Relaxed structures: β-Al0.25In0.5Ga1.25O3/β-Al0.75In0.25GaO3 on β-Al0.25In0.25Ga1.5O3(−201)

Each layer is strained to the substrate's lattice, and an alloy is one ordered cell. In a superlattice, the layers' middles were held while the interfaces relaxed.

A superlattice of the two layers (Al12Ga27In9O72), relaxed in r2SCAN:
120
Lattice="14.9272 0 0 0 3.07 0 5.983 0 28.3801" pbc="T T T"
Al 9.915 0 0.016
Al 2.224 1.535 0.045
In 5.098 0 0.066
Al 12.565 1.535 0.062
O 13.24 0 0.993
O 10.868 1.535 0.991
O 3.163 0 1.101
O 5.894 1.535 1.227
O 8.488 0 1.279
O 0.82 1.535 1.271
Ga 14.901 0 1.862
Ga 7.598 1.535 1.855
Ga 10.999 1.535 2.844
Ga 3.402 0 2.973
O 10.206 0 3.487
O 2.598 1.535 3.572
O 12.671 1.535 3.553
O 15.237 0 3.731
O 7.487 1.535 3.724
O 5.04 0 3.844
In 8.542 0 4.841
In 13.336 0 4.791
Al 1.226 1.535 4.797
Ga 5.685 1.535 4.839
O 1.846 0 5.753
O 14.486 1.535 5.844
O 6.648 0 5.939
O 4.261 1.535 6.141
O 9.224 1.535 6.06
O 11.721 0 6.194
Ga 3.431 0 6.716
Ga 10.874 1.535 6.776
Ga 14.5 1.535 7.691
Ga 6.884 0 7.805
O 13.656 0 8.274
O 6.073 1.535 8.404
O 16.163 1.535 8.395
O 3.78 0 8.575
O 10.914 1.535 8.616
O 8.522 0 8.672
In 12.005 0 9.643
In 16.816 0 9.644
Al 4.686 1.535 9.605
Ga 9.15 1.535 9.695
O 5.301 0 10.573
O 10.109 0 10.748
O 3.03 1.535 10.66
O 12.669 1.535 10.871
O 15.183 0 10.997
O 7.727 1.535 10.957
Ga 6.89 0 11.508
Ga 14.327 1.535 11.548
Ga 3.072 1.535 12.5
Ga 10.35 0 12.596
O 17.143 0 13.066
O 4.729 1.535 13.212
O 9.55 1.535 13.208
O 7.263 0 13.36
O 11.987 0 13.449
O 14.365 1.535 13.383
In 15.464 0 14.408
Al 8.154 1.535 14.386
In 5.395 0 14.459
Ga 12.619 1.535 14.459
O 8.758 0 15.372
O 13.574 0 15.518
O 6.547 1.535 15.46
O 16.144 1.535 15.617
O 11.193 1.535 15.731
O 3.737 0 15.774
Ga 10.353 0 16.271
Ga 17.799 1.535 16.293
Ga 6.677 1.535 17.311
Ga 13.806 0 17.375
O 5.764 0 17.783
O 12.941 1.535 17.941
O 10.562 0 18.139
O 17.801 1.535 18.127
O 15.461 0 18.195
O 8.271 1.535 18.189
In 4.062 0 19.098
Al 8.934 0 19.133
Al 11.521 1.535 19.111
Al 16.124 1.535 19.132
O 12.178 0 20.085
O 17.054 0 20.141
O 9.876 1.535 20.069
O 4.86 1.535 20.248
O 7.476 0 20.331
O 14.71 1.535 20.319
Ga 6.569 1.535 20.838
Ga 13.853 0 20.88
Ga 10.15 1.535 21.921
Ga 17.293 0 22.003
O 9.288 0 22.466
O 16.434 1.535 22.568
O 6.41 1.535 22.699
O 14.062 0 22.756
O 18.949 0 22.822
O 11.757 1.535 22.808
Al 12.42 0 23.74
Al 19.628 1.535 23.731
In 7.569 0 23.756
Al 15.033 1.535 23.764
O 15.693 0 24.725
O 13.381 1.535 24.714
O 5.637 0 24.789
O 8.378 1.535 24.899
O 10.977 0 24.975
O 18.213 1.535 24.962
Ga 17.366 0 25.55
Ga 10.082 1.535 25.521
Ga 13.627 1.535 26.577
Ga 5.875 0 26.67
O 12.766 0 27.124
O 19.935 1.535 27.219
O 17.554 0 27.429
O 9.931 1.535 27.387
O 7.532 0 27.506
O 15.234 1.535 27.467
